Relaxed structures: Pnma MoO3(100) on F-43m ScNiSb(100)

5 cells of MoO3(100) on 4 of ScNiSb(100), with [02-1] along [01-1]; the film is strained by +4.0% and −1.7% in the plane and −1.7% along its normal. The learned potential PET-MAD placed the film on the substrate, for up to three pairs of terminations. DFT then relaxed up to 6 Å on each side of the interface, with the rest of the substrate held and the rest of the film rigid, and the same atoms of each slab alone.

The interface (30 Mo, 32 Ni, 90 O, 32 Sb and 32 Sc atoms), relaxed in r2SCAN+rVV10:
216
Lattice="0 8.5783 0 -8.5783 0 0 0 0 57.6" pbc="T T F"
Ni -4.287 2.142 6.748
Ni -8.576 6.431 6.748
Sb -0.002 0.063 7.862
Sb -0.002 4.222 7.868
Sb -4.291 4.352 7.862
Sb -4.291 8.511 7.868
Sc -6.446 2.144 7.992
Sc -2.136 2.144 7.993
Sc -6.425 6.433 7.993
Sc -2.156 6.433 7.992
Ni -6.432 4.287 9.478
Ni -2.144 4.288 9.479
Ni -6.433 8.577 9.479
Ni -2.143 8.576 9.478
Sc -4.289 0.002 10.948
Sc -4.288 4.286 10.947
Sc 0 4.291 10.948
Sc -8.577 8.575 10.947
Sb -6.439 2.143 10.979
Sb -2.142 2.142 10.979
Sb -6.431 6.431 10.979
Sb -2.15 6.433 10.979
Ni -4.289 2.145 12.464
Ni 0 2.145 12.464
Ni -4.289 6.434 12.464
Ni 0 6.434 12.464
Sb -4.289 0 13.981
Sb 0 0 13.981
Sc -6.434 2.145 13.981
Sc -2.145 2.145 13.981
Sb -4.289 4.289 13.981
Sb 0 4.289 13.981
Sc -6.434 6.434 13.981
Sc -2.145 6.434 13.981
Ni -6.434 0 15.497
Ni -2.145 0 15.497
Ni -6.434 4.289 15.497
Ni -2.145 4.289 15.497
Sc -4.289 0 17.014
Sc 0 0 17.014
Sb -6.434 2.145 17.014
Sb -2.145 2.145 17.014
Sc -4.289 4.289 17.014
Sc 0 4.289 17.014
Sb -6.434 6.434 17.014
Sb -2.145 6.434 17.014
Ni -4.289 2.145 18.53
Ni 0 2.145 18.53
Ni -4.289 6.434 18.53
Ni 0 6.434 18.53
Sb -4.289 0 20.047
Sb 0 0 20.047
Sc -6.434 2.145 20.047
Sc -2.145 2.145 20.047
Sb -4.289 4.289 20.047
Sb 0 4.289 20.047
Sc -6.434 6.434 20.047
Sc -2.145 6.434 20.047
Ni -6.434 0 21.563
Ni -2.145 0 21.563
Ni -6.434 4.289 21.563
Ni -2.145 4.289 21.563
Sc -4.289 0 23.08
Sc 0 0 23.08
Sb -6.434 2.145 23.08
Sb -2.145 2.145 23.08
Sc -4.289 4.289 23.08
Sc 0 4.289 23.08
Sb -6.434 6.434 23.08
Sb -2.145 6.434 23.08
Ni -4.289 2.145 24.596
Ni 0 2.145 24.596
Ni -4.289 6.434 24.596
Ni 0 6.434 24.596
Sb -4.297 0.022 26.137
Sc -2.12 2.131 26.075
Sc -6.459 2.162 26.078
Sb -4.282 4.268 26.142
Sc -6.428 6.447 26.064
Sc -2.148 6.422 26.064
Sb -8.575 4.311 26.178
Sb -0.002 8.558 26.175
Ni -6.437 0.021 27.64
Ni -6.421 4.316 27.634
Ni -2.145 4.277 27.643
Ni -2.154 8.55 27.63
Sb -1.99 2.116 28.993
Sb -6.594 2.182 29.004
Sb -2.332 6.415 28.975
Sb -6.253 6.457 28.97
Sc -4.252 0.255 29.321
Sc -4.327 4.056 29.358
Sc -0.219 4.718 30.012
Sc -8.367 8.141 29.981
Ni -0.014 2.137 30.562
Ni -4.295 6.46 30.705
O -3.71 8.23 31.124
O -4.875 4.682 31.157
O -0.016 6.419 31.234
O -7.566 0.741 31.403
O -1.07 3.525 31.406
Mo -5.197 4.76 33.02
O -6.822 5.543 32.978
O -1.776 7.284 32.999
Mo -3.573 8.165 33.01
O -5.25 0.378 33.06
Mo -1.753 3.011 33.144
O -3.359 3.873 33.052
Mo -0.13 6.479 33.11
Mo -6.958 1.299 33.155
O -2.61 1.299 33.158
O -5.998 2.965 33.18
O -0.016 2.138 33.309
O -0.832 4.806 33.569
O -4.296 6.413 33.596
O -7.784 8.046 33.566
O -6.822 1.246 35.17
O -1.726 2.981 35.163
O -5.109 4.653 35.155
O -3.413 8.146 35.164
O -8.55 6.402 35.273
O -0.872 0.418 35.547
O -4.269 2.108 35.513
O -7.664 3.811 35.545
O -2.526 5.551 35.591
O -5.984 7.254 35.59
Mo -2.505 1.206 35.796
Mo -5.921 2.959 35.798
Mo -0.753 4.659 35.799
Mo -4.163 6.357 35.785
Mo -7.605 8.049 35.797
O -2.538 1.248 37.458
O -5.969 2.964 37.458
O -0.822 4.68 37.458
O -4.253 6.395 37.458
O -7.684 8.111 37.458
O -5.117 0.384 38.02
O -8.548 2.1 38.02
O -3.401 3.816 38.02
O -6.832 5.531 38.02
O -1.685 7.247 38.02
Mo -4.996 0.336 39.689
Mo -8.427 2.052 39.689
Mo -3.28 3.768 39.689
Mo -6.711 5.483 39.689
Mo -1.564 7.199 39.689
O -6.902 1.226 39.932
O -1.755 2.941 39.932
O -5.186 4.657 39.932
O -0.039 6.373 39.932
O -3.471 8.088 39.932
O -0.926 0.402 40.155
O -4.358 2.118 40.155
O -7.789 3.833 40.155
O -2.642 5.549 40.155
O -6.073 7.265 40.155
O -5.238 0.43 42.006
O -0.091 2.146 42.006
O -3.522 3.862 42.006
O -6.954 5.577 42.006
O -1.807 7.293 42.006
O -2.692 1.319 42.231
O -6.123 3.035 42.231
O -0.976 4.751 42.231
O -4.407 6.466 42.231
O -7.839 8.182 42.231
Mo -1.164 0.499 42.474
Mo -4.595 2.215 42.474
Mo -8.026 3.931 42.474
Mo -2.879 5.646 42.474
Mo -6.311 7.362 42.474
O -1.033 0.448 44.141
O -4.464 2.163 44.141
O -7.896 3.879 44.141
O -2.749 5.595 44.141
O -6.18 7.31 44.141
O -7.049 1.298 44.713
O -1.902 3.013 44.713
O -5.334 4.729 44.713
O -0.187 6.444 44.713
O -3.618 8.16 44.713
Mo -7.171 1.349 46.379
Mo -2.024 3.064 46.379
Mo -5.455 4.78 46.379
Mo -0.308 6.496 46.379
Mo -3.74 8.211 46.379
O -5.273 0.456 46.625
O -0.126 2.171 46.625
O -3.558 3.887 46.625
O -6.989 5.603 46.625
O -1.842 7.318 46.625
O -2.668 1.29 46.839
O -6.099 3.006 46.839
O -0.953 4.721 46.839
O -4.384 6.437 46.839
O -7.815 8.152 46.839
O -6.943 1.275 48.714
O -1.796 2.991 48.714
O -5.228 4.707 48.714
O -0.081 6.422 48.714
O -3.512 8.138 48.714
O -0.904 0.388 48.948
O -4.335 2.104 48.948
O -7.767 3.82 48.948
O -2.62 5.535 48.948
O -6.051 7.251 48.948
Mo -2.443 1.217 49.187
Mo -5.874 2.932 49.187
Mo -0.727 4.648 49.187
Mo -4.158 6.364 49.187
Mo -7.59 8.079 49.187
O -2.575 1.272 50.846
O -6.007 2.987 50.846
O -0.86 4.703 50.846
O -4.291 6.419 50.846
O -7.722 8.134 50.846

The strained slab of Pnma MoO3(100) alone (30 Mo and 90 O atoms), relaxed in r2SCAN+rVV10:
120
Lattice="0 8.5783 0 -8.5783 0 0 0 0 33.6" pbc="T T F"
O -6.987 1.355 7.108
O -1.842 3.071 7.107
O -5.273 4.787 7.108
O -0.125 6.502 7.107
O -3.558 8.218 7.107
Mo -7.115 1.409 8.767
Mo -1.969 3.124 8.766
Mo -5.4 4.84 8.767
Mo -0.253 6.556 8.766
Mo -3.684 8.271 8.766
O -5.219 0.523 9.008
O -0.072 2.239 9.008
O -3.503 3.953 9.008
O -6.934 5.67 9.008
O -1.787 7.386 9.008
O -2.608 1.348 9.23
O -6.04 3.064 9.232
O -0.892 4.779 9.23
O -4.324 6.495 9.23
O -7.755 8.21 9.23
O -6.87 1.333 11.099
O -1.723 3.048 11.099
O -5.155 4.764 11.099
O -0.008 6.48 11.099
O -3.438 8.195 11.099
O -0.821 0.46 11.316
O -4.252 2.176 11.316
O -7.684 3.892 11.316
O -2.537 5.607 11.316
O -5.968 7.322 11.316
Mo -2.394 1.201 11.56
Mo -5.825 2.917 11.56
Mo -0.678 4.632 11.56
Mo -4.11 6.348 11.56
Mo -7.541 8.064 11.56
O -2.515 1.275 13.223
O -5.946 2.99 13.223
O -0.799 4.706 13.223
O -4.23 6.422 13.223
O -7.662 8.137 13.223
O -5.094 0.41 13.786
O -8.525 2.126 13.786
O -3.378 3.842 13.786
O -6.809 5.557 13.786
O -1.662 7.273 13.786
Mo -4.973 0.363 15.454
Mo -8.404 2.078 15.454
Mo -3.257 3.794 15.454
Mo -6.689 5.51 15.454
Mo -1.542 7.225 15.454
O -6.879 1.252 15.697
O -1.732 2.968 15.697
O -5.163 4.683 15.697
O -0.016 6.399 15.697
O -3.448 8.114 15.697
O -0.904 0.428 15.921
O -4.335 2.144 15.921
O -7.766 3.86 15.921
O -2.619 5.575 15.921
O -6.051 7.291 15.921
O -5.215 0.456 17.772
O -0.068 2.172 17.772
O -3.499 3.888 17.772
O -6.931 5.603 17.772
O -1.784 7.319 17.772
O -2.669 1.345 17.997
O -6.1 3.061 17.997
O -0.953 4.777 17.997
O -4.385 6.492 17.997
O -7.816 8.208 17.997
Mo -1.141 0.526 18.239
Mo -4.572 2.241 18.239
Mo -8.003 3.957 18.239
Mo -2.856 5.673 18.239
Mo -6.288 7.388 18.239
O -1.01 0.474 19.907
O -4.441 2.189 19.907
O -7.873 3.905 19.907
O -2.726 5.621 19.907
O -6.157 7.336 19.907
O -7.027 1.324 20.479
O -1.879 3.039 20.479
O -5.311 4.755 20.479
O -0.164 6.471 20.479
O -3.595 8.186 20.479
Mo -7.148 1.375 22.145
Mo -2.001 3.09 22.145
Mo -5.432 4.806 22.145
Mo -0.285 6.522 22.145
Mo -3.717 8.237 22.145
O -5.25 0.482 22.391
O -0.103 2.197 22.391
O -3.535 3.913 22.391
O -6.966 5.629 22.391
O -1.819 7.344 22.391
O -2.645 1.316 22.604
O -6.077 3.032 22.604
O -0.93 4.747 22.604
O -4.361 6.463 22.604
O -7.792 8.179 22.604
O -6.92 1.302 24.48
O -1.774 3.017 24.48
O -5.205 4.733 24.48
O -0.058 6.449 24.48
O -3.489 8.164 24.48
O -0.881 0.415 24.713
O -4.312 2.13 24.713
O -7.744 3.846 24.713
O -2.597 5.561 24.713
O -6.028 7.277 24.713
Mo -2.42 1.243 24.953
Mo -5.851 2.958 24.953
Mo -0.704 4.674 24.953
Mo -4.135 6.39 24.953
Mo -7.567 8.105 24.953
O -2.553 1.298 26.611
O -5.984 3.014 26.611
O -0.837 4.729 26.611
O -4.268 6.445 26.611
O -7.699 8.16 26.611
